Relaxed structures: In0.3125Al0.6875As0.1875Sb0.8125/In0.1875Ga0.8125Sb on InAs(001)

Each layer is strained to the substrate's lattice, and an alloy is one quasirandom cell.

A superlattice of the two layers (Al15As4Ga20In13Sb44), relaxed in r2SCAN:
96
Lattice="8.6069 0 0 0 8.6069 0 0 0 37.6887" pbc="T T T"
In 0.052 8.606 0.723
In 4.251 8.602 0.728
Al 8.522 4.328 0.823
In 4.372 4.321 0.87
As 6.563 4.383 2.332
Sb 2.05 4.303 2.43
Sb 6.459 8.529 2.377
Sb 2.148 0.013 2.555
Al 6.48 6.339 3.834
In 6.498 2.249 3.902
Al 2.128 2.204 4.05
Al 2.141 6.413 4.024
Sb 4.376 6.399 5.464
Sb 8.543 6.411 5.497
Sb 4.277 2.199 5.585
Sb 0.042 2.186 5.672
Al 4.337 8.571 7.015
Al 4.427 4.334 7.135
Al 8.58 8.542 7.067
Al 8.486 4.363 7.18
Sb 2.171 4.425 8.531
As 6.436 4.341 8.614
Sb 2.166 8.482 8.56
Sb 6.448 8.591 8.631
Al 6.465 2.279 10.018
In 2.115 2.176 10.135
Al 6.375 6.351 10.114
Al 2.257 6.421 10.224
As 4.342 6.409 11.543
Sb 8.592 6.337 11.632
Sb 4.419 2.169 11.653
Sb 8.464 2.288 11.751
In 4.341 8.468 13.189
In 4.38 4.415 13.275
In 8.583 8.577 13.267
Al 8.498 4.363 13.396
As 6.506 4.438 14.848
Sb 2.096 4.329 14.893
Sb 6.44 8.483 14.987
Sb 2.178 8.593 14.965
In 6.438 2.287 16.387
Al 2.178 2.184 16.455
Al 6.46 6.302 16.452
Al 2.151 6.43 16.498
Sb 0.071 2.251 18.036
Sb 8.596 6.337 18.013
Sb 4.317 6.409 18.034
Sb 4.242 2.181 18.096
Ga 4.284 4.313 19.631
Ga 4.312 8.584 19.557
In 8.594 8.591 19.63
Ga 0.021 4.301 19.672
Sb 6.332 -0.001 21.226
Sb 2.179 4.311 21.2
Sb 6.429 4.297 21.161
Sb 2.269 8.588 21.212
Ga 2.216 2.149 22.718
Ga 6.389 2.166 22.726
Ga 2.214 6.446 22.745
Ga 6.392 6.435 22.72
Sb 0 2.143 24.139
Sb 8.6 6.459 24.149
Sb 4.301 2.159 24.35
Sb 4.309 6.445 24.355
Ga 4.305 -0.001 25.894
In 8.603 0.001 25.888
Ga 4.303 4.302 25.886
In 8.605 4.299 25.88
Sb 2.241 -0.001 27.527
Sb 6.363 0 27.53
Sb 2.254 4.304 27.508
Sb 6.349 4.303 27.513
Ga 2.213 2.163 29.042
Ga 6.391 2.16 29.045
Ga 2.21 6.444 29.044
Ga 6.393 6.447 29.048
Sb 8.606 2.23 30.473
Sb 0 6.38 30.482
Sb 4.302 2.139 30.661
Sb 4.3 6.472 30.665
In 0.011 0.006 32.125
Ga 8.599 4.301 32.089
Ga 4.295 0.005 32.232
Ga 4.309 4.304 32.165
Sb 2.13 4.299 33.643
Sb 6.474 4.307 33.67
Sb 2.2 0.012 33.828
Sb 6.408 0.004 33.793
Ga 2.137 6.39 35.243
Ga 2.137 2.226 35.278
Ga 6.468 2.19 35.258
Ga 6.467 6.426 35.26
Sb 4.292 6.405 36.739
Sb 4.31 2.21 36.761
Sb 8.596 2.272 36.826
Sb 0.007 6.355 36.798
